Relaxed structures from a DFT study of a free-standing (111) film of 8 cation layers cut from polar orthorhombic (Pca21) ZrO2; polar axis c, with 4 × (O replaced by 2 F) on each face per 46 Å² cell

They can include metastable forms, forms that only their symmetry keeps from distorting, and reference structures, such as a clean host or a free molecule. Many lattices were held, and may come from another functional. Learned potentials proposed many of the starting structures, and made any amorphous part.

A film (16 F, 56 O and 32 Zr atoms), relaxed in r2SCAN+rVV10:
104
Lattice="7.1749 0 0 3.5716 6.3778 0 0 0 40.4" pbc="T T F"
F 3.407 4.694 7.019
F 5.833 1.643 7.701
F 8.37 3.304 8.195
F 5.713 4.512 8.334
F 8.849 5.724 8.714
F 0.719 0.268 8.861
O 3.657 2.573 8.897
Zr 3.541 4.585 8.878
Zr 5.252 1.43 9.508
Zr 1.83 1.845 9.638
Zr 7.257 4.541 9.718
O 3.392 0.266 10.115
O 6.847 2.574 10.062
O 9.199 3.82 10.427
F 4.946 4.688 10.586
F 6.276 0.067 10.879
O 4.542 2.145 11.523
O 1.575 1.436 11.6
O 7.193 4.639 11.834
Zr 3.495 0.484 12.383
Zr 8.873 3.419 12.634
Zr 5.36 3.691 12.583
O 3.375 4.55 12.735
Zr 7.215 0.267 12.808
O 6.964 2.321 13.235
O 5.48 5.804 13.315
O 5.175 0.146 13.408
O 2.869 2.045 13.712
O 8.239 4.101 14.498
O 5.148 3.499 14.597
O 7.236 0.267 14.906
Zr 7.048 2.506 15.435
Zr 8.94 5.747 15.538
O 3.384 0.143 15.58
Zr 5.26 5.417 15.627
Zr 3.565 2.284 15.696
O 3.353 4.329 16.223
O 5.432 1.457 16.257
O 1.583 2.126 16.376
O 6.494 4.08 16.687
O 4.692 6.078 17.497
O 8.716 5.546 17.577
O 3.613 2.249 17.884
Zr 3.439 4.509 18.413
Zr 1.77 1.382 18.521
O 6.96 2.146 18.49
Zr 5.248 1.066 18.606
Zr 7.135 4.303 18.685
O 8.99 3.478 19.235
O 6.922 6.332 19.234
O 5.154 4.091 19.341
O 10.094 6.098 19.659
O 4.722 1.689 20.493
O 1.536 1.21 20.565
O 7.168 4.239 20.873
Zr 3.436 0.132 21.396
Zr 5.326 3.386 21.516
O 3.35 4.147 21.47
Zr 8.801 3.087 21.602
Zr 10.701 6.33 21.667
O 5.372 5.499 22.186
O 6.914 1.957 22.26
O 8.727 6.053 22.308
O 2.953 1.745 22.618
O 8.289 3.671 23.513
O 5.128 3.257 23.567
O 3.573 6.234 23.871
O 6.924 6.141 24.377
Zr 7.002 2.167 24.459
Zr 8.899 5.401 24.475
Zr 3.53 1.948 24.594
Zr 5.215 5.114 24.604
O 5.343 1.124 25.085
O 3.287 3.961 25.205
O 1.585 1.602 25.282
O 6.475 3.75 25.697
O 8.624 5.326 26.519
O 4.749 5.646 26.555
O 3.62 1.851 26.83
O 6.881 1.699 27.255
Zr 3.374 4.076 27.313
Zr 1.712 1.09 27.423
Zr 5.214 0.698 27.581
O 8.815 3.14 27.764
Zr 7.002 4.01 27.764
O 5.029 3.64 28.431
O 6.869 6.086 28.453
O 9.994 5.525 28.627
F 1.063 0.854 29.401
O 5.291 1.132 29.636
F 3.128 2.205 29.553
O 7.125 3.462 29.812
Zr 3.394 0.374 30.499
Zr 5.16 3.137 30.523
Zr 10.256 6.044 30.542
F 5.305 5.407 30.735
O 3.257 4.082 31.1
O 8.339 5.486 31.209
Zr 8.426 3.358 31.517
F 6.978 1.346 31.644
F 2.133 1.422 31.756
F 4.442 1.722 31.833
F 6.327 3.671 32.15
F 8.593 3.578 33.381

A film (16 F, 56 O and 32 Zr atoms), relaxed in r2SCAN+rVV10:
104
Lattice="7.1749 0 0 3.5716 6.3778 0 0 0 40.3" pbc="T T F"
F 3.48 4.499 6.978
F 5.695 1.765 7.642
F 8.489 3.247 8.128
F 5.752 4.586 8.294
F 0.626 0.288 8.724
F 3.647 2.535 8.796
Zr 3.42 4.687 8.834
O 8.858 5.716 8.763
Zr 5.309 1.314 9.453
Zr 1.732 1.809 9.639
Zr 7.303 4.594 9.592
O 6.9 2.538 9.944
O 3.318 0.314 10.051
O 2.087 3.716 10.4
F 4.86 4.668 10.516
F 6.369 0.072 10.87
O 4.576 2.115 11.416
O 1.544 1.41 11.595
O 7.194 4.642 11.729
Zr 3.493 0.478 12.319
Zr 5.354 3.685 12.502
Zr 8.865 3.416 12.585
O 3.375 4.538 12.707
Zr 7.227 0.258 12.796
O 6.954 2.326 13.184
O 5.496 5.784 13.273
O 5.168 0.14 13.355
O 2.884 2.04 13.644
O 8.231 4.102 14.446
O 5.145 3.491 14.535
O 7.237 0.267 14.875
Zr 7.04 2.506 15.385
O 3.378 0.141 15.536
Zr 8.932 5.744 15.49
Zr 3.564 2.282 15.639
Zr 5.26 5.402 15.574
O 5.427 1.453 16.207
O 3.352 4.325 16.17
O 1.581 2.13 16.32
O 6.488 4.074 16.638
O 4.692 6.072 17.446
O 8.713 5.539 17.525
O 3.611 2.246 17.83
O 6.959 2.141 18.437
Zr 3.439 4.504 18.36
Zr 1.769 1.376 18.464
Zr 5.245 1.062 18.553
Zr 7.135 4.298 18.636
O 8.99 3.473 19.184
O 6.921 6.326 19.181
O 5.153 4.085 19.29
O 10.09 6.092 19.606
O 4.721 1.684 20.439
O 1.535 1.203 20.509
O 7.167 4.234 20.82
Zr 3.435 0.126 21.342
O 3.349 4.142 21.418
Zr 8.801 3.08 21.546
Zr 5.325 3.38 21.463
Zr 10.7 6.325 21.612
O 5.372 5.493 22.133
O 6.913 1.952 22.206
O 8.727 6.048 22.253
O 2.952 1.739 22.563
O 5.128 3.252 23.513
O 8.289 3.665 23.457
O 3.572 6.229 23.816
O 6.924 6.136 24.32
Zr 7.003 2.162 24.405
Zr 8.899 5.395 24.418
Zr 3.531 1.942 24.538
Zr 5.215 5.11 24.547
O 5.343 1.118 25.028
O 3.286 3.956 25.149
O 1.587 1.595 25.226
O 6.477 3.745 25.64
O 8.624 5.322 26.463
O 4.751 5.64 26.5
O 3.622 1.846 26.772
O 6.883 1.692 27.193
Zr 3.376 4.071 27.256
Zr 1.714 1.086 27.367
Zr 5.216 0.694 27.523
O 8.815 3.135 27.704
Zr 7.004 4.008 27.706
O 5.031 3.633 28.373
O 6.871 6.081 28.397
O 9.994 5.519 28.57
F 1.06 0.851 29.341
F 3.128 2.198 29.493
O 5.294 1.127 29.578
O 7.129 3.461 29.753
Zr 3.399 0.368 30.442
Zr 5.165 3.132 30.466
Zr 10.26 6.039 30.483
F 5.307 5.403 30.673
O 3.261 4.076 31.04
O 8.345 5.482 31.155
Zr 8.43 3.352 31.458
F 6.98 1.348 31.581
F 2.136 1.414 31.697
F 4.445 1.719 31.775
F 6.332 3.671 32.091
F 8.598 3.562 33.322

A film (16 F, 56 O and 32 Zr atoms), relaxed in r2SCAN+rVV10:
104
Lattice="7.1749 0 0 3.5716 6.3778 0 0 0 40.1" pbc="T T F"
F 3.402 4.691 6.992
F 5.832 1.644 7.668
F 8.362 3.299 8.161
F 5.709 4.509 8.304
F 8.846 5.722 8.677
F 0.719 0.268 8.823
Zr 3.54 4.585 8.85
O 3.655 2.573 8.863
Zr 5.251 1.429 9.474
Zr 1.829 1.843 9.602
Zr 7.256 4.538 9.684
O 6.843 2.572 10.032
O 3.392 0.264 10.08
O 9.199 3.819 10.391
F 4.946 4.689 10.555
F 6.278 0.062 10.84
O 4.54 2.143 11.487
O 1.574 1.433 11.564
O 7.194 4.636 11.799
Zr 3.495 0.481 12.347
Zr 5.361 3.687 12.547
Zr 8.873 3.415 12.597
O 3.375 4.546 12.7
Zr 7.216 0.263 12.771
O 6.964 2.317 13.199
O 5.48 5.8 13.278
O 5.175 0.142 13.37
O 2.868 2.04 13.675
O 8.239 4.096 14.462
O 5.147 3.494 14.56
O 7.236 0.261 14.869
Zr 7.048 2.501 15.399
O 3.384 0.137 15.543
Zr 8.941 5.742 15.5
Zr 5.26 5.412 15.59
Zr 3.566 2.279 15.658
O 5.433 1.451 16.22
O 3.353 4.323 16.186
O 1.583 2.118 16.337
O 6.494 4.074 16.651
O 8.715 5.54 17.539
O 4.69 6.072 17.46
O 3.613 2.243 17.845
Zr 3.439 4.502 18.374
Zr 1.771 1.373 18.484
O 6.96 2.139 18.456
Zr 5.246 1.059 18.568
Zr 7.138 4.299 18.649
O 8.992 3.469 19.196
O 6.922 6.325 19.197
O 5.155 4.084 19.301
O 10.089 6.09 19.62
O 1.537 1.195 20.526
O 4.712 1.685 20.455
O 7.172 4.237 20.833
Zr 3.436 0.13 21.367
O 3.353 4.142 21.421
Zr 5.33 3.379 21.468
Zr 8.809 3.077 21.557
Zr 10.701 6.315 21.624
O 6.915 1.953 22.201
O 5.374 5.484 22.156
O 8.729 6.059 22.275
O 2.932 1.733 22.594
O 5.109 3.229 23.515
O 8.296 3.675 23.459
O 3.567 6.229 23.824
Zr 7.004 2.151 24.373
Zr 8.898 5.393 24.448
O 6.928 6.139 24.35
Zr 5.216 5.091 24.546
Zr 3.522 1.947 24.587
O 5.358 1.128 25.09
O 1.561 1.619 25.248
O 3.289 3.962 25.19
O 6.502 3.731 25.612
O 8.65 5.334 26.507
O 4.764 5.646 26.474
O 3.568 1.79 26.786
O 6.907 1.706 27.301
Zr 3.359 4.171 27.329
Zr 1.7 1.061 27.385
Zr 5.199 0.719 27.526
Zr 6.991 3.977 27.678
O 8.862 3.169 27.776
O 4.994 3.52 28.307
O 6.793 5.979 28.373
O 10.17 5.722 28.646
O 4.805 1.185 29.494
F 1.768 1.355 29.505
O 7.061 3.429 29.682
Zr 5.179 2.993 30.441
F 5.174 5.25 30.447
Zr 3.343 0.17 30.508
O 3.115 3.582 30.583
Zr 10.18 5.675 30.772
F 6.892 1.358 31.066
O 8.266 5.223 31.124
Zr 8.368 2.988 31.3
F 2.066 1.076 31.849
F 4.418 1.534 31.789
F 6.316 3.516 32.062
F 3.671 5.505 32.549
F 8.703 3.376 33.108

A film (16 F, 56 O and 32 Zr atoms), relaxed in r2SCAN+rVV10:
104
Lattice="7.1749 0 0 3.5716 6.3778 0 0 0 40.6" pbc="T T F"
F 3.529 4.656 6.992
F 5.794 1.712 7.744
F 5.822 4.599 8.093
F 8.423 3.383 8.3
F 0.828 0.312 8.683
F 8.943 5.726 8.81
Zr 3.692 4.617 8.861
O 3.622 2.587 8.971
Zr 5.25 1.428 9.555
Zr 1.81 1.804 9.62
Zr 7.08 4.554 9.681
O 3.412 0.281 10.118
O 6.949 2.525 10.058
O 5.105 4.556 10.424
F 9.266 3.869 10.504
F 6.423 0.068 10.848
O 1.651 1.507 11.602
O 4.629 2.083 11.554
O 7.28 4.647 11.843
Zr 3.53 0.477 12.389
Zr 5.397 3.736 12.486
Zr 8.895 3.436 12.741
O 3.41 4.547 12.692
Zr 7.243 0.286 12.807
O 7.001 2.327 13.248
O 5.499 5.826 13.294
O 5.217 0.114 13.409
O 2.9 2.041 13.737
O 8.275 4.094 14.549
O 5.177 3.514 14.573
O 7.264 0.265 14.913
Zr 7.053 2.502 15.446
O 3.412 0.133 15.576
Zr 5.284 5.404 15.62
Zr 8.975 5.764 15.563
Zr 3.59 2.29 15.704
O 3.377 4.328 16.231
O 5.451 1.454 16.269
O 1.602 2.124 16.381
O 6.501 4.071 16.703
O 4.712 6.071 17.503
O 8.738 5.544 17.59
O 3.635 2.245 17.893
Zr 3.464 4.503 18.421
Zr 1.789 1.373 18.524
O 6.979 2.138 18.503
Zr 5.266 1.064 18.627
Zr 7.157 4.296 18.696
O 9.012 3.472 19.242
O 6.944 6.325 19.241
O 5.175 4.087 19.357
O 10.106 6.087 19.673
O 4.736 1.686 20.509
O 1.555 1.195 20.57
O 7.192 4.233 20.883
Zr 3.456 0.122 21.401
Zr 5.351 3.382 21.534
O 3.372 4.137 21.479
Zr 8.827 3.075 21.612
Zr 3.541 6.308 21.675
O 5.397 5.49 22.209
O 6.936 1.945 22.259
O 8.739 6.06 22.333
O 2.955 1.719 22.641
O 8.31 3.677 23.513
O 5.135 3.245 23.578
O 3.583 6.209 23.872
Zr 7.029 2.132 24.425
Zr 8.917 5.39 24.525
O 6.939 6.119 24.453
Zr 3.537 1.912 24.623
Zr 5.214 5.102 24.628
O 5.374 1.114 25.109
O 3.299 3.921 25.225
O 1.579 1.613 25.301
O 6.529 3.731 25.681
O 4.637 5.642 26.539
O 8.752 5.297 26.601
O 3.62 1.835 26.841
Zr 3.397 4.074 27.312
O 6.909 1.666 27.393
Zr 1.737 1.012 27.536
Zr 5.162 0.734 27.708
Zr 7.112 3.895 27.675
O 1.753 3.106 27.946
O 6.773 5.87 28.162
O 5.104 3.533 28.344
F 10.046 5.583 28.726
O 4.394 1.196 29.508
O 1.737 1.023 29.574
O 7.26 3.97 29.927
F 6.648 1.569 30.044
Zr 6.726 6.04 30.321
Zr 5.126 3.001 30.366
O 3.089 3.373 30.713
O 5.007 5.017 30.946
Zr 8.309 2.317 31.107
F 8.537 5.963 31.477
F 2.748 1.041 31.866
Zr 3.184 5.054 31.922
F 6.281 2.839 32.053
F 7.473 0.654 32.192
F 8.731 3.684 32.6
F 3.856 4.562 33.608

A film (16 F, 56 O and 32 Zr atoms), relaxed in r2SCAN+rVV10:
104
Lattice="7.1749 0 0 3.5716 6.3778 0 0 0 40.3" pbc="T T F"
F 3.381 4.689 6.989
F 5.767 1.694 7.567
F 8.323 3.235 7.935
F 5.717 4.529 8.123
F 0.898 0.366 8.333
F 8.759 5.717 8.367
F 3.7 2.665 8.663
Zr 3.561 4.856 8.846
Zr 5.379 1.344 9.405
Zr 1.809 1.869 9.387
Zr 7.281 4.566 9.43
O 3.411 0.321 9.848
O 6.931 2.605 9.866
O 9.271 3.833 10.127
F 5.077 4.699 10.363
O 10.126 6.366 10.376
O 4.605 2.156 11.234
O 1.638 1.484 11.341
O 7.27 4.663 11.564
Zr 3.512 0.488 12.124
Zr 5.445 3.693 12.33
Zr 7.221 0.245 12.414
Zr 8.92 3.437 12.368
O 3.436 4.521 12.45
O 7.007 2.31 12.95
O 5.502 5.806 13
O 5.228 0.134 13.077
O 2.931 2.049 13.438
O 8.284 4.093 14.221
O 5.204 3.505 14.325
O 7.271 0.249 14.603
Zr 7.095 2.482 15.146
Zr 9.002 5.745 15.248
O 3.435 0.129 15.262
Zr 5.294 5.428 15.341
Zr 3.612 2.278 15.418
O 3.397 4.317 15.94
O 5.475 1.447 15.971
O 1.631 2.102 16.087
O 6.536 4.068 16.403
O 4.733 6.068 17.215
O 8.764 5.539 17.284
O 3.657 2.237 17.601
Zr 3.482 4.494 18.127
Zr 1.814 1.37 18.241
O 7.003 2.13 18.207
Zr 5.29 1.052 18.323
Zr 7.176 4.289 18.39
O 9.032 3.464 18.944
O 6.967 6.317 18.943
O 5.197 4.083 19.059
O 10.127 6.079 19.378
O 4.759 1.678 20.21
O 1.579 1.188 20.278
O 7.215 4.225 20.587
Zr 3.482 0.113 21.105
Zr 5.374 3.373 21.234
O 3.395 4.13 21.181
Zr 8.849 3.07 21.32
Zr 3.565 6.3 21.38
O 5.421 5.482 21.914
O 6.96 1.937 21.963
O 8.763 6.051 22.039
O 2.979 1.711 22.345
O 8.333 3.67 23.218
O 5.159 3.236 23.28
O 3.607 6.203 23.576
Zr 7.052 2.124 24.129
Zr 8.941 5.384 24.231
O 6.963 6.111 24.159
Zr 3.56 1.904 24.326
Zr 5.239 5.092 24.329
O 5.398 1.106 24.813
O 3.322 3.914 24.927
O 1.602 1.608 25.006
O 6.551 3.722 25.385
O 4.66 5.634 26.242
O 8.775 5.289 26.306
O 3.644 1.827 26.545
Zr 3.421 4.066 27.016
O 6.932 1.658 27.099
Zr 1.761 1.004 27.238
Zr 5.185 0.726 27.415
Zr 7.135 3.887 27.379
O 1.776 3.098 27.65
O 6.796 5.861 27.866
O 5.127 3.525 28.048
F 10.069 5.574 28.431
O 4.414 1.189 29.212
O 1.758 1.015 29.277
O 7.281 3.96 29.632
F 6.668 1.559 29.75
Zr 6.746 6.032 30.025
Zr 5.147 2.993 30.07
O 3.11 3.364 30.418
O 5.027 5.009 30.648
Zr 8.33 2.308 30.811
F 8.557 5.956 31.18
F 2.768 1.032 31.571
Zr 3.203 5.046 31.624
F 6.299 2.831 31.758
F 7.494 0.646 31.897
F 8.749 3.677 32.302
F 3.873 4.555 33.311

A film (16 F, 56 O and 32 Zr atoms), relaxed in r2SCAN+rVV10:
104
Lattice="7.1749 0 0 3.5716 6.3778 0 0 0 40.4" pbc="T T F"
F 3.502 4.667 7.004
F 5.767 1.719 7.754
F 5.795 4.608 8.104
F 8.396 3.392 8.31
F 0.801 0.322 8.697
F 8.915 5.735 8.822
Zr 3.665 4.627 8.873
O 3.595 2.596 8.981
Zr 5.222 1.437 9.564
Zr 1.783 1.814 9.631
Zr 7.053 4.564 9.691
O 3.384 0.291 10.128
O 6.921 2.535 10.069
O 5.078 4.567 10.435
F 9.24 3.879 10.514
F 6.395 0.078 10.859
O 1.624 1.517 11.613
O 4.601 2.093 11.564
O 7.253 4.657 11.853
Zr 3.503 0.487 12.4
Zr 5.371 3.745 12.496
O 3.383 4.557 12.702
Zr 7.217 0.297 12.818
Zr 8.869 3.447 12.752
O 6.975 2.337 13.258
O 5.473 5.835 13.305
O 5.191 0.124 13.42
O 2.874 2.051 13.747
O 5.152 3.525 14.583
O 8.248 4.104 14.56
O 7.239 0.276 14.924
Zr 7.028 2.513 15.458
O 3.387 0.144 15.586
Zr 5.26 5.414 15.629
Zr 8.949 5.775 15.574
Zr 3.566 2.301 15.713
O 3.352 4.339 16.241
O 5.426 1.466 16.279
O 1.578 2.135 16.391
O 6.477 4.082 16.713
O 4.688 6.081 17.511
O 8.714 5.557 17.601
O 3.61 2.257 17.903
Zr 3.44 4.514 18.431
Zr 1.764 1.384 18.529
O 6.955 2.149 18.511
Zr 5.24 1.077 18.64
Zr 7.129 4.308 18.708
O 8.986 3.484 19.252
O 6.92 6.335 19.252
O 5.151 4.098 19.365
O 10.087 6.1 19.681
O 4.713 1.698 20.52
O 1.533 1.208 20.576
O 7.167 4.242 20.9
Zr 3.429 0.132 21.414
O 3.345 4.149 21.48
Zr 8.806 3.08 21.608
Zr 5.321 3.397 21.554
Zr 10.689 6.317 21.679
O 5.363 5.508 22.209
O 6.914 1.953 22.266
O 8.717 6.069 22.338
O 2.942 1.734 22.647
O 8.327 3.661 23.526
O 5.116 3.27 23.591
O 3.544 6.212 23.899
Zr 7.001 2.133 24.419
O 6.926 6.126 24.432
Zr 8.885 5.385 24.516
Zr 3.467 1.927 24.644
Zr 5.194 5.124 24.677
O 5.332 1.161 25.185
O 1.528 1.577 25.293
O 3.311 3.932 25.277
O 6.55 3.729 25.671
O 8.743 5.316 26.554
O 4.765 5.595 26.631
O 3.483 1.809 26.87
Zr 3.366 4.078 27.365
O 6.946 1.658 27.477
Zr 5.151 0.758 27.559
Zr 1.72 1.027 27.69
Zr 6.973 3.936 27.681
O 8.837 3.22 28.028
O 5.042 3.338 28.252
O 6.885 5.89 28.308
F 10.136 5.705 28.626
O 4.791 1.069 29.497
O 1.989 1.314 29.681
O 6.963 3.675 29.943
F 5.054 5.244 30.016
Zr 5.108 2.835 30.432
O 3.27 3.693 30.438
Zr 6.979 6.183 30.507
Zr 8.625 2.941 30.856
F 6.823 1.299 31.182
O 8.648 5.246 31.194
Zr 3.519 5.54 31.557
F 3.992 1.473 31.707
F 1.92 0.073 31.998
F 5.072 3.941 32.159
F 8.561 2.804 32.734
F 3.225 5.487 33.396

A film (16 F, 56 O and 32 Zr atoms), relaxed in r2SCAN+rVV10:
104
Lattice="7.1749 0 0 3.5716 6.3778 0 0 0 40.1" pbc="T T F"
F 3.367 4.648 7.02
F 5.792 1.605 7.694
F 8.335 3.265 8.185
F 5.681 4.468 8.321
F 8.806 5.685 8.704
F 0.698 0.224 8.839
O 3.619 2.533 8.901
Zr 3.503 4.548 8.878
Zr 5.216 1.386 9.501
Zr 1.788 1.807 9.631
Zr 7.215 4.496 9.712
O 6.821 2.524 10.046
O 3.358 0.221 10.122
O 9.159 3.788 10.416
F 4.928 4.635 10.571
F 6.272 0.019 10.855
O 4.538 2.092 11.516
O 1.539 1.412 11.598
O 7.149 4.58 11.84
Zr 3.461 0.441 12.374
Zr 8.843 3.381 12.622
Zr 5.316 3.652 12.586
O 3.352 4.504 12.696
Zr 7.165 0.223 12.804
O 6.926 2.272 13.265
O 5.432 5.786 13.299
O 5.143 0.066 13.384
O 2.886 2.019 13.683
O 8.29 4.018 14.508
O 5.109 3.515 14.609
O 7.167 0.178 14.927
Zr 7.015 2.455 15.446
O 3.358 0.102 15.502
Zr 5.228 5.401 15.623
Zr 8.869 5.704 15.555
Zr 3.498 2.263 15.676
O 5.351 1.469 16.208
O 1.555 1.955 16.325
O 3.31 4.278 16.32
O 6.607 4.098 16.612
O 8.681 5.658 17.612
O 4.865 5.911 17.57
O 3.515 2.137 17.924
O 6.935 2.1 18.293
Zr 1.665 1.334 18.536
Zr 3.407 4.446 18.485
Zr 5.21 1.127 18.613
Zr 7.052 4.356 18.617
O 8.847 3.522 19.062
O 5.168 3.761 19.237
O 6.887 6.312 19.405
O 10.296 6.174 19.544
O 1.448 1.434 20.591
O 5.033 1.443 20.669
O 7.089 4.149 20.903
O 3.335 3.993 21.011
Zr 3.435 0.039 21.53
Zr 7.02 0.125 21.532
Zr 5.237 3.373 21.458
Zr 8.791 3.206 21.638
O 5.174 5.564 21.83
O 8.824 5.621 22.19
O 6.898 2.034 22.459
O 3.086 1.775 22.565
O 4.845 3.578 23.502
O 8.69 3.422 23.773
O 6.914 5.742 23.797
O 3.539 6.213 23.867
Zr 8.85 5.439 24.427
Zr 7.063 2 24.529
Zr 3.45 2.309 24.501
O 5.149 1.211 24.608
Zr 5.204 5.232 24.658
O 1.767 1.148 25.154
O 3.306 4.19 25.505
O 6.504 3.676 25.598
O 8.274 5.681 26.44
O 6.923 1.257 26.721
O 3.66 1.931 26.791
O 5.115 5.414 26.834
Zr 1.784 1.104 27.255
O 8.738 3.204 27.393
Zr 7.04 4.317 27.482
Zr 3.511 4.053 27.552
Zr 5.248 0.883 27.742
O 5.356 3.112 28.317
O 6.871 6.31 28.458
O 9.939 5.636 28.645
F 0.981 1.294 29.203
F 3.056 3.093 29.565
O 7.426 4.019 29.665
O 5.071 1.049 29.995
O 5.065 5.201 30.124
Zr 7.06 5.93 30.421
Zr 5.468 3.146 30.468
Zr 7.073 0.048 30.606
Zr 8.765 3.052 31.226
F 2.384 1.076 31.341
O 7.03 2.021 31.295
F 8.982 5.207 31.257
F 3.941 3.143 31.785
F 6.655 4.49 31.933
F 3.852 5.968 32.416
F 8.826 3.244 33.08
